Relaxed structures: Pm-3m Ti3AlN(110) on P42/nmc HfO2(100)

3 cells of Ti3AlN(110) on 4 of HfO2(100), with [1-11] along [010]; the film is strained by +2.4% and +0.1% in the plane and −1.1% along its normal. The learned potential PET-MAD placed the film on the substrate, for up to three pairs of terminations. DFT then relaxed up to 6 Å on each side of the interface, with the rest of the substrate held and the rest of the film rigid, and the same atoms of each slab alone.

The interface (12 Al, 44 Hf, 12 N, 88 O and 36 Ti atoms), relaxed in r2SCAN+rVV10:
192
Lattice="7.1284 0 0 0 10.3046 0 0 0 43.2" pbc="T T F"
O 1.782 0.911 6.692
O 5.346 0.911 6.692
O 1.782 6.063 6.692
O 5.346 6.063 6.692
O 1.781 3.343 6.757
O 5.345 3.343 6.757
O 1.781 8.495 6.757
O 5.345 8.495 6.757
Hf -0.001 2.046 7.032
Hf 3.564 2.046 7.032
Hf -0.001 7.199 7.032
Hf 3.564 7.199 7.032
Hf 1.782 4.676 8.297
Hf 5.347 4.676 8.297
Hf 1.782 9.829 8.297
Hf 5.347 9.829 8.297
O 0.001 0.693 8.544
O 3.565 0.693 8.544
O 0.001 5.846 8.544
O 3.565 5.846 8.544
O 3.563 3.313 8.591
O 7.128 3.313 8.591
O 3.563 8.465 8.591
O 7.128 8.465 8.591
O 1.781 4.135 10.357
O 5.345 4.135 10.357
O 1.781 9.288 10.357
O 5.345 9.288 10.357
O 1.783 1.568 10.513
O 5.347 1.568 10.513
Hf 0.002 2.522 10.523
Hf 3.566 2.522 10.523
O 1.783 6.72 10.513
O 5.347 6.72 10.513
Hf 0.002 7.675 10.523
Hf 3.566 7.675 10.523
Hf 1.782 0 12.196
Hf 5.346 0 12.196
O 0 1.038 12.196
O 3.564 1.038 12.196
O 0 3.615 12.196
O 3.564 3.615 12.196
Hf 1.782 5.152 12.196
Hf 5.346 5.152 12.196
O 0 6.191 12.196
O 3.564 6.191 12.196
O 0 8.767 12.196
O 3.564 8.767 12.196
O 1.782 1.538 13.979
O 5.346 1.538 13.979
Hf 0 2.576 13.979
Hf 3.564 2.576 13.979
O 1.782 4.114 13.979
O 5.346 4.114 13.979
O 1.782 6.69 13.979
O 5.346 6.69 13.979
Hf 0 7.729 13.979
Hf 3.564 7.729 13.979
O 1.782 9.266 13.979
O 5.346 9.266 13.979
Hf 1.782 0 15.761
Hf 5.346 0 15.761
O 0 1.038 15.761
O 3.564 1.038 15.761
O 0 3.615 15.761
O 3.564 3.615 15.761
Hf 1.782 5.152 15.761
Hf 5.346 5.152 15.761
O 0 6.191 15.761
O 3.564 6.191 15.761
O 0 8.767 15.761
O 3.564 8.767 15.761
O 1.782 1.538 17.543
O 5.346 1.538 17.543
Hf 0 2.576 17.543
Hf 3.564 2.576 17.543
O 1.782 4.114 17.543
O 5.346 4.114 17.543
O 1.782 6.69 17.543
O 5.346 6.69 17.543
Hf 0 7.729 17.543
Hf 3.564 7.729 17.543
O 1.782 9.266 17.543
O 5.346 9.266 17.543
Hf 1.782 0 19.325
Hf 5.346 0 19.325
O 0 1.038 19.325
O 3.564 1.038 19.325
O 0 3.615 19.325
O 3.564 3.615 19.325
Hf 1.782 5.152 19.325
Hf 5.346 5.152 19.325
O 0 6.191 19.325
O 3.564 6.191 19.325
O 0 8.767 19.325
O 3.564 8.767 19.325
O 5.269 1.505 21.067
O 1.793 1.571 21.144
Hf 3.558 2.595 21.093
O 1.815 4.118 21.116
O 5.39 4.096 21.089
Hf 3.559 7.798 21.117
O 5.38 9.211 21.069
Hf 7.066 2.575 21.16
O 1.817 6.705 21.178
O 5.268 6.656 21.206
Hf 7.091 7.757 21.225
O 1.815 9.287 21.153
O 7.017 1.086 22.677
Hf 1.645 5.184 22.8
O 7.092 6.254 22.821
Hf 5.295 10.293 22.826
Hf 1.607 0.104 22.905
O 3.753 3.605 22.89
O 7.122 3.696 22.916
Hf 5.33 5.154 22.883
O 3.762 8.72 22.949
O 3.531 1.03 23.024
O 7.122 8.853 22.967
O 3.484 6.126 23.221
Hf 3.243 2.529 24.557
O 1.923 4.188 24.61
Hf 3.145 7.657 24.647
O 1.496 1.533 24.653
O 1.899 9.321 24.674
O 5.708 10.044 24.771
O 5.75 4.764 24.872
O 5.269 2.281 25.018
Hf 0.109 3.126 25.006
O 5.239 7.432 25.187
Hf 7.057 8.504 25.169
O 1.366 6.738 25.313
Ti 5.909 0.916 26.343
Ti 6.461 5.948 26.336
Ti 2.055 4.962 26.465
Ti 1.819 10.259 26.543
Ti 4.811 3.605 26.602
Ti 4.542 8.298 26.934
Ti 1.881 7.548 27.688
Al 2.118 2.454 27.811
N 5.46 2.247 27.945
N 0.754 5.744 27.86
N 3.082 9.236 27.935
Al 6.783 9.2 27.945
Ti 6.978 3.822 28
Al 4.278 5.851 28.059
Ti 4.103 0.669 28.193
Ti 6.706 1.37 29.322
Ti 6.642 6.649 29.262
Ti 4.46 3.281 29.431
Ti 2.03 5.047 29.368
Ti 1.812 9.952 29.394
Ti 4.17 8.326 29.557
Ti 1.994 2.363 30.683
N 0.781 0.662 30.822
N 3.157 4.084 30.816
Al 6.754 4.063 30.798
Al 1.906 7.489 30.803
N 5.549 7.491 30.812
Al 4.319 0.65 30.861
Ti 4.36 5.783 30.938
Ti 6.65 9.247 30.896
Ti 6.715 1.483 32.265
Ti 4.342 3.193 32.26
Ti 1.963 4.918 32.265
Ti 6.718 6.628 32.26
Ti 4.339 8.353 32.265
Ti 1.966 10.062 32.26
Ti 4.338 0.621 33.636
Ti 6.714 4.056 33.636
Ti 1.962 7.49 33.636
Al 1.961 2.345 33.711
N 5.525 2.341 33.709
N 0.773 5.776 33.709
Al 4.337 5.78 33.711
N 3.149 9.21 33.709
Al 6.713 9.214 33.711
Ti 6.672 1.524 35.22
Ti 4.373 3.154 35.222
Ti 1.92 4.958 35.22
Ti 6.75 6.589 35.222
Ti 4.296 8.393 35.22
Ti 1.997 10.024 35.222
Al 4.335 0.625 36.434
Al 6.712 4.06 36.434
Al 1.959 7.495 36.434
N 0.778 0.635 36.476
N 3.155 4.07 36.476
N 5.531 7.505 36.476
Ti 1.959 2.341 36.62
Ti 4.335 5.776 36.62
Ti 6.711 9.211 36.62

The strained slab of Pm-3m Ti3AlN(110) alone (12 Al, 12 N and 36 Ti atoms), relaxed in r2SCAN+rVV10:
60
Lattice="7.1284 0 0 0 10.3046 0 0 0 23.04" pbc="T T F"
Ti 6.844 1.247 6.551
Ti 4.497 2.957 6.552
Ti 2.091 4.681 6.551
Ti 6.874 6.392 6.552
Ti 4.467 8.116 6.551
Ti 2.121 9.827 6.552
Al 2.107 2.101 7.765
Al 4.483 5.536 7.765
Al 6.859 8.971 7.765
N 5.671 2.101 7.851
N 0.919 5.536 7.851
N 3.295 8.971 7.851
Ti 4.483 0.384 7.989
Ti 6.859 3.819 7.989
Ti 2.107 7.254 7.989
Ti 6.86 1.25 9.305
Ti 4.482 2.952 9.305
Ti 2.108 4.685 9.305
Ti 6.859 6.387 9.305
Ti 4.484 8.12 9.305
Ti 2.106 9.822 9.305
N 0.919 0.384 10.729
Al 4.484 0.383 10.731
N 3.295 3.819 10.729
Al 6.86 3.818 10.731
Al 2.107 7.253 10.731
N 5.671 7.254 10.729
Ti 2.109 2.1 10.767
Ti 4.486 5.535 10.767
Ti 6.862 8.97 10.767
Ti 6.859 1.244 12.174
Ti 4.486 2.954 12.17
Ti 2.107 4.679 12.174
Ti 6.862 6.388 12.17
Ti 4.483 8.114 12.174
Ti 2.11 9.823 12.17
Ti 4.482 0.381 13.546
Ti 6.858 3.816 13.546
Ti 2.106 7.251 13.546
Al 2.105 2.106 13.621
N 5.669 2.102 13.619
N 0.917 5.536 13.619
Al 4.481 5.54 13.621
N 3.293 8.971 13.619
Al 6.858 8.975 13.621
Ti 6.816 1.284 15.13
Ti 4.518 2.915 15.132
Ti 2.064 4.719 15.13
Ti 6.894 6.35 15.132
Ti 4.44 8.154 15.13
Ti 2.142 9.785 15.132
Al 4.48 0.386 16.344
Al 6.856 3.821 16.344
Al 2.103 7.255 16.344
N 0.923 0.396 16.386
N 3.299 3.83 16.386
N 5.675 7.265 16.386
Ti 2.103 2.102 16.53
Ti 4.479 5.537 16.53
Ti 6.855 8.972 16.53

The interface (12 Al, 44 Hf, 12 N, 88 O and 36 Ti atoms), relaxed in r2SCAN+rVV10:
192
Lattice="7.1284 0 0 0 10.3046 0 0 0 44.8" pbc="T T F"
O 1.782 0.911 7.23
O 5.346 0.911 7.23
O 1.782 6.063 7.23
O 5.346 6.063 7.23
O 1.781 3.343 7.295
O 5.345 3.343 7.295
O 1.781 8.495 7.295
O 5.345 8.495 7.295
Hf -0.001 2.046 7.57
Hf 3.564 2.046 7.57
Hf -0.001 7.199 7.57
Hf 3.564 7.199 7.57
Hf 1.782 4.676 8.835
Hf 5.347 4.676 8.835
Hf 1.782 9.829 8.835
Hf 5.347 9.829 8.835
O 0.001 0.693 9.082
O 3.565 0.693 9.082
O 3.563 3.313 9.129
O 7.128 3.313 9.129
O 0.001 5.846 9.082
O 3.565 5.846 9.082
O 3.563 8.465 9.129
O 7.128 8.465 9.129
O 1.781 4.135 10.895
O 5.345 4.135 10.895
O 1.781 9.288 10.895
O 5.345 9.288 10.895
O 1.783 1.568 11.051
O 5.347 1.568 11.051
Hf 0.002 2.522 11.061
Hf 3.566 2.522 11.061
O 1.783 6.72 11.051
O 5.347 6.72 11.051
Hf 0.002 7.675 11.061
Hf 3.566 7.675 11.061
Hf 1.782 0 12.735
Hf 5.346 0 12.735
O 0 1.038 12.735
O 3.564 1.038 12.735
O 0 3.615 12.735
O 3.564 3.615 12.735
Hf 1.782 5.152 12.735
Hf 5.346 5.152 12.735
O 0 6.191 12.735
O 3.564 6.191 12.735
O 0 8.767 12.735
O 3.564 8.767 12.735
O 1.782 1.538 14.517
O 5.346 1.538 14.517
Hf 0 2.576 14.517
Hf 3.564 2.576 14.517
O 1.782 4.114 14.517
O 5.346 4.114 14.517
O 1.782 6.69 14.517
O 5.346 6.69 14.517
Hf 0 7.729 14.517
Hf 3.564 7.729 14.517
O 1.782 9.266 14.517
O 5.346 9.266 14.517
Hf 1.782 0 16.299
Hf 5.346 0 16.299
O 0 1.038 16.299
O 3.564 1.038 16.299
O 0 3.615 16.299
O 3.564 3.615 16.299
Hf 1.782 5.152 16.299
Hf 5.346 5.152 16.299
O 0 6.191 16.299
O 3.564 6.191 16.299
O 0 8.767 16.299
O 3.564 8.767 16.299
O 1.782 1.538 18.081
O 5.346 1.538 18.081
Hf 0 2.576 18.081
Hf 3.564 2.576 18.081
O 1.782 4.114 18.081
O 5.346 4.114 18.081
O 1.782 6.69 18.081
O 5.346 6.69 18.081
Hf 0 7.729 18.081
Hf 3.564 7.729 18.081
O 1.782 9.266 18.081
O 5.346 9.266 18.081
Hf 1.782 0 19.863
Hf 5.346 0 19.863
O 0 1.038 19.863
O 3.564 1.038 19.863
O 0 3.615 19.863
O 3.564 3.615 19.863
Hf 1.782 5.152 19.863
Hf 5.346 5.152 19.863
O 0 6.191 19.863
O 3.564 6.191 19.863
O 0 8.767 19.863
O 3.564 8.767 19.863
O 5.355 1.537 21.631
O 1.813 1.559 21.615
Hf 0.026 2.521 21.577
O 1.91 4.192 21.648
Hf 7.097 7.762 21.629
O 1.806 9.299 21.643
Hf 3.536 2.638 21.682
O 5.24 4.106 21.662
O 5.362 6.677 21.651
Hf 3.526 7.726 21.711
O 5.323 9.226 21.651
O 1.705 6.706 21.806
O 0.08 3.655 23.242
O 0.069 1.031 23.338
O 3.646 1.044 23.428
Hf 5.247 5.078 23.422
O 0.084 8.788 23.412
Hf 5.416 10.25 23.405
O 3.621 6.231 23.468
O 3.431 8.785 23.483
Hf 1.867 10.246 23.52
O 3.43 3.653 23.588
Hf 1.752 5.222 23.571
O 6.919 6.173 23.777
Hf 0.036 2.502 24.925
O 5.328 9.022 25.043
O 5.499 3.893 25.135
O 1.777 6.774 25.106
Hf 3.938 2.375 25.175
O 5.601 1.161 25.261
O 1.89 1.66 25.287
O 1.246 4.23 25.344
Hf 7.075 7.806 25.265
Hf 3.454 7.867 25.431
O 1.667 9.325 25.396
O 5.252 6.611 25.822
Ti 6.804 5.105 26.371
Ti 5.155 10.069 26.747
Ti 1.926 3.124 26.94
Ti 2.236 0.032 27.087
N 3.612 8.724 27.472
Ti 4.889 6.941 27.811
N 1.058 1.668 27.958
N 5.855 5.023 28.041
Al 4.278 1.885 28.111
Al 2.249 5.485 28.058
Al 7.01 8.576 28.065
Ti 6.731 3.174 28.186
Ti 7.002 0.658 29.209
Ti 2.284 7.923 29.173
Ti 4.404 4.417 29.256
Ti 7.087 6.051 29.36
Ti 4.473 9.587 29.361
Ti 2.068 2.602 29.616
Al 4.641 7.001 30.718
Al 2.23 0.097 30.807
N 5.804 0.127 30.759
Ti 4.619 1.871 30.826
N 3.426 3.61 30.818
N 1.119 7.059 30.763
Ti 6.967 8.674 30.832
Al 6.976 3.578 30.873
Ti 2.217 5.321 30.898
Ti 7.027 1.027 32.243
Ti 4.651 4.462 32.243
Ti 2.275 7.897 32.243
Ti 2.271 2.744 32.25
Ti 7.023 6.179 32.25
Ti 4.647 9.614 32.25
Ti 2.225 0.124 33.627
Ti 6.978 3.559 33.627
Ti 4.602 6.994 33.627
Al 4.581 1.837 33.675
N 1.076 1.868 33.697
Al 2.205 5.271 33.675
N 5.828 5.303 33.697
N 3.452 8.738 33.697
Al 6.957 8.706 33.675
Ti 6.885 0.912 34.987
Ti 4.509 4.347 34.987
Ti 2.133 7.782 34.987
Ti 2.116 2.606 35.311
Ti 6.868 6.041 35.311
Ti 4.492 9.476 35.311
Al 2.108 0.031 36.428
Al 6.86 3.466 36.428
Al 4.484 6.901 36.428
Ti 4.521 1.786 36.495
Ti 2.144 5.221 36.495
Ti 6.897 8.656 36.495
N 5.743 0.093 36.629
N 3.367 3.528 36.629
N 0.991 6.963 36.629
Ti 7.05 1.044 37.601
Ti 4.674 4.479 37.601
Ti 2.298 7.914 37.601

The strained slab of Pm-3m Ti3AlN(110) alone (12 Al, 12 N and 36 Ti atoms), relaxed in r2SCAN+rVV10:
60
Lattice="7.1284 0 0 0 10.3046 0 0 0 24" pbc="T T F"
Ti 2.279 2.719 6.597
Ti 7.032 6.154 6.597
Ti 4.655 9.588 6.597
N 0.985 1.772 7.572
N 5.737 5.207 7.572
N 3.361 8.642 7.572
Ti 2.164 0.052 7.772
Al 4.474 1.714 7.789
Ti 6.917 3.487 7.772
Al 2.098 5.148 7.789
Ti 4.541 6.922 7.772
Al 6.85 8.583 7.789
Ti 6.881 0.881 8.929
Ti 4.505 4.316 8.929
Ti 2.129 7.75 8.929
Ti 2.131 2.595 9.253
Ti 6.884 6.03 9.253
Ti 4.507 9.465 9.253
Al 2.225 0.102 10.543
N 5.847 0.137 10.532
Al 6.978 3.536 10.543
N 3.471 3.572 10.532
N 1.095 7.007 10.532
Al 4.601 6.971 10.543
Ti 4.607 1.822 10.612
Ti 2.231 5.257 10.612
Ti 6.983 8.691 10.612
Ti 7.053 1.02 11.996
Ti 2.297 2.737 12.003
Ti 4.677 4.455 11.996
Ti 7.05 6.172 12.003
Ti 2.301 7.89 11.996
Ti 4.673 9.607 12.003
Ti 2.252 0.117 13.38
Al 4.607 1.829 13.428
N 1.102 1.861 13.45
Ti 7.004 3.552 13.38
Al 2.231 5.264 13.428
N 5.854 5.296 13.45
Ti 4.628 6.987 13.38
N 3.478 8.731 13.45
Al 6.984 8.699 13.428
Ti 6.911 0.905 14.74
Ti 4.535 4.34 14.74
Ti 2.159 7.775 14.74
Ti 2.142 2.599 15.064
Ti 6.894 6.034 15.064
Ti 4.518 9.469 15.064
Al 2.134 0.024 16.18
Ti 4.547 1.779 16.247
Al 6.886 3.459 16.18
Ti 2.17 5.214 16.247
Al 4.51 6.894 16.18
Ti 6.923 8.649 16.247
N 5.769 0.086 16.381
N 3.393 3.521 16.381
N 1.017 6.956 16.381
Ti 7.076 1.037 17.354
Ti 4.7 4.472 17.354
Ti 2.324 7.907 17.354

The interface (12 Al, 44 Hf, 12 N, 88 O and 36 Ti atoms), relaxed in r2SCAN+rVV10:
192
Lattice="7.1284 0 0 0 10.3046 0 0 0 44.8" pbc="T T F"
O 1.782 0.911 7.247
O 5.346 0.911 7.247
O 1.782 6.063 7.247
O 5.346 6.063 7.247
O 1.781 3.343 7.312
O 5.345 3.343 7.312
O 1.781 8.495 7.312
O 5.345 8.495 7.312
Hf -0.001 2.046 7.587
Hf 3.564 2.046 7.587
Hf -0.001 7.199 7.587
Hf 3.564 7.199 7.587
Hf 1.782 4.676 8.851
Hf 5.347 4.676 8.851
Hf 1.782 9.829 8.851
Hf 5.347 9.829 8.851
O 0.001 0.693 9.099
O 3.565 0.693 9.099
O 3.563 3.313 9.145
O 7.128 3.313 9.145
O 0.001 5.846 9.099
O 3.565 5.846 9.099
O 3.563 8.465 9.145
O 7.128 8.465 9.145
O 1.781 4.135 10.912
O 5.345 4.135 10.912
O 1.781 9.288 10.912
O 5.345 9.288 10.912
O 1.783 1.568 11.068
O 5.347 1.568 11.068
Hf 0.002 2.522 11.078
Hf 3.566 2.522 11.078
O 1.783 6.72 11.068
O 5.347 6.72 11.068
Hf 0.002 7.675 11.078
Hf 3.566 7.675 11.078
Hf 1.782 0 12.751
Hf 5.346 0 12.751
O 0 1.038 12.751
O 3.564 1.038 12.751
O 0 3.615 12.751
O 3.564 3.615 12.751
Hf 1.782 5.152 12.751
Hf 5.346 5.152 12.751
O 0 6.191 12.751
O 3.564 6.191 12.751
O 0 8.767 12.751
O 3.564 8.767 12.751
O 1.782 1.538 14.533
O 5.346 1.538 14.533
Hf 0 2.576 14.533
Hf 3.564 2.576 14.533
O 1.782 4.114 14.533
O 5.346 4.114 14.533
O 1.782 6.69 14.533
O 5.346 6.69 14.533
Hf 0 7.729 14.533
Hf 3.564 7.729 14.533
O 1.782 9.266 14.533
O 5.346 9.266 14.533
Hf 1.782 0 16.315
Hf 5.346 0 16.315
O 0 1.038 16.315
O 3.564 1.038 16.315
O 0 3.615 16.315
O 3.564 3.615 16.315
Hf 1.782 5.152 16.315
Hf 5.346 5.152 16.315
O 0 6.191 16.315
O 3.564 6.191 16.315
O 0 8.767 16.315
O 3.564 8.767 16.315
O 1.782 1.538 18.097
O 5.346 1.538 18.097
Hf 0 2.576 18.097
Hf 3.564 2.576 18.097
O 1.782 4.114 18.097
O 5.346 4.114 18.097
O 1.782 6.69 18.097
O 5.346 6.69 18.097
Hf 0 7.729 18.097
Hf 3.564 7.729 18.097
O 1.782 9.266 18.097
O 5.346 9.266 18.097
Hf 1.782 0 19.88
Hf 5.346 0 19.88
O 0 1.038 19.88
O 3.564 1.038 19.88
O 0 3.615 19.88
O 3.564 3.615 19.88
Hf 1.782 5.152 19.88
Hf 5.346 5.152 19.88
O 0 6.191 19.88
O 3.564 6.191 19.88
O 0 8.767 19.88
O 3.564 8.767 19.88
O 5.34 1.651 21.438
O 5.355 6.783 21.439
O 1.749 4.065 21.58
Hf 3.602 7.729 21.621
O 1.774 9.234 21.605
Hf 3.554 2.552 21.663
Hf 7.123 2.575 21.692
Hf 7.123 7.727 21.651
O 5.342 9.284 21.745
O 1.772 1.474 21.802
O 5.394 4.134 21.791
O 1.811 6.634 21.756
Hf 1.805 5.178 23.339
O 3.746 0.988 23.44
O 3.769 6.172 23.42
O 7.013 6.213 23.371
O 6.883 1.069 23.455
O 3.28 3.607 23.52
O 0.141 8.801 23.472
O 3.399 8.756 23.457
Hf 1.764 10.21 23.477
O 0.318 3.656 23.653
Hf 5.419 4.938 23.674
Hf 5.351 10.023 23.665
O 1.723 1.368 24.909
O 5.333 3.419 24.962
Hf 3.572 2.292 25.107
O 1.814 6.336 25.052
Hf 3.559 7.487 25.088
O 5.341 8.62 25.083
Hf 7.045 2.288 25.233
Hf 0.062 7.52 25.196
O 1.794 8.937 25.392
O 5.456 6.148 25.466
O 5.377 1.003 25.661
O 2.392 3.484 26.265
Ti 5.917 5.794 27.331
N 0.095 7.563 27.332
Ti 1.518 9.315 27.282
Al 5.912 0.592 27.462
Al 1.231 4.24 27.457
N 2.592 0.808 27.614
N 4.801 4.183 27.772
Ti 3.353 2.646 27.932
Al 3.672 7.657 27.896
Ti 6.124 3.255 28.808
Ti 1.051 1.389 28.859
Ti 1.26 6.756 28.871
Ti 6.1 8.497 28.87
Ti 3.687 5.211 29.043
Ti 3.672 10.133 28.977
Ti 1.399 4.042 30.206
Ti 5.947 0.771 30.43
N 0.087 2.432 30.377
N 2.38 5.879 30.408
Al 6.04 5.891 30.39
Al 1.281 9.303 30.36
N 4.897 9.294 30.398
Al 3.66 2.447 30.547
Ti 3.64 7.607 30.559
Ti 1.265 1.535 31.822
Ti 6.068 3.372 31.811
Ti 1.226 6.696 31.838
Ti 6.053 8.449 31.846
Ti 3.651 5.049 31.867
Ti 3.639 10.117 31.862
N 2.465 0.711 33.293
Al 6.031 0.712 33.282
Ti 3.656 2.427 33.277
Al 1.279 4.147 33.282
N 4.841 4.146 33.293
Ti 6.032 5.862 33.277
N 0.089 7.58 33.293
Al 3.655 7.582 33.282
Ti 1.28 9.296 33.277
Ti 1.283 1.57 34.718
Ti 6.028 3.288 34.715
Ti 3.659 5.005 34.718
Ti 1.276 6.723 34.715
Ti 6.035 8.44 34.718
Ti 3.652 10.157 34.715
Ti 6.03 0.708 36.137
N 0.086 2.426 36.113
Ti 1.277 4.143 36.137
N 2.462 5.861 36.113
Ti 3.653 7.578 36.137
N 4.838 9.296 36.113
Al 3.654 2.429 36.255
Al 6.03 5.864 36.255
Al 1.278 9.299 36.255
Ti 1.226 1.605 37.526
Ti 6.081 3.25 37.522
Ti 3.602 5.04 37.526
Ti 1.329 6.685 37.522
Ti 5.978 8.475 37.526
Ti 3.705 10.12 37.522

The strained slab of Pm-3m Ti3AlN(110) alone (12 Al, 12 N and 36 Ti atoms), relaxed in r2SCAN+rVV10:
60
Lattice="7.1284 0 0 0 10.3046 0 0 0 23.04" pbc="T T F"
Ti 3.69 2.437 6.47
Ti 6.069 5.872 6.466
Ti 1.314 9.307 6.471
N 2.505 0.723 6.616
N 4.882 4.159 6.616
N 0.127 7.592 6.615
Al 6.066 0.72 6.703
Al 1.315 4.155 6.702
Al 3.69 7.59 6.702
Ti 1.278 1.614 7.918
Ti 6.102 3.261 7.919
Ti 3.655 5.051 7.917
Ti 1.349 6.695 7.919
Ti 6.028 8.481 7.918
Ti 3.726 10.131 7.92
N 0.127 2.437 9.423
Al 3.692 2.437 9.374
N 2.503 5.872 9.423
Al 6.067 5.872 9.374
Al 1.315 9.306 9.375
N 4.879 9.307 9.423
Ti 6.069 0.718 9.493
Ti 1.317 4.153 9.492
Ti 3.689 7.59 9.494
Ti 1.32 1.571 10.86
Ti 6.065 3.299 10.862
Ti 3.697 5.007 10.86
Ti 1.311 6.732 10.862
Ti 6.071 8.44 10.86
Ti 3.689 10.169 10.862
N 2.502 0.717 12.298
Al 6.068 0.718 12.287
Ti 3.693 2.433 12.282
Al 1.316 4.153 12.287
N 4.879 4.152 12.298
Ti 6.069 5.868 12.282
N 0.126 7.587 12.298
Al 3.692 7.588 12.287
Ti 1.317 9.303 12.282
Ti 1.32 1.576 13.724
Ti 6.066 3.294 13.72
Ti 3.696 5.011 13.724
Ti 1.313 6.729 13.72
Ti 6.072 8.446 13.724
Ti 3.689 10.164 13.72
Ti 6.067 0.714 15.142
N 0.123 2.432 15.118
Ti 1.315 4.149 15.142
N 2.499 5.867 15.118
Ti 3.691 7.584 15.142
N 4.876 9.302 15.118
Al 3.691 2.436 15.261
Al 6.067 5.87 15.261
Al 1.315 9.305 15.261
Ti 1.263 1.611 16.531
Ti 6.119 3.257 16.527
Ti 3.64 5.046 16.531
Ti 1.366 6.691 16.527
Ti 6.016 8.481 16.531
Ti 3.743 10.126 16.527
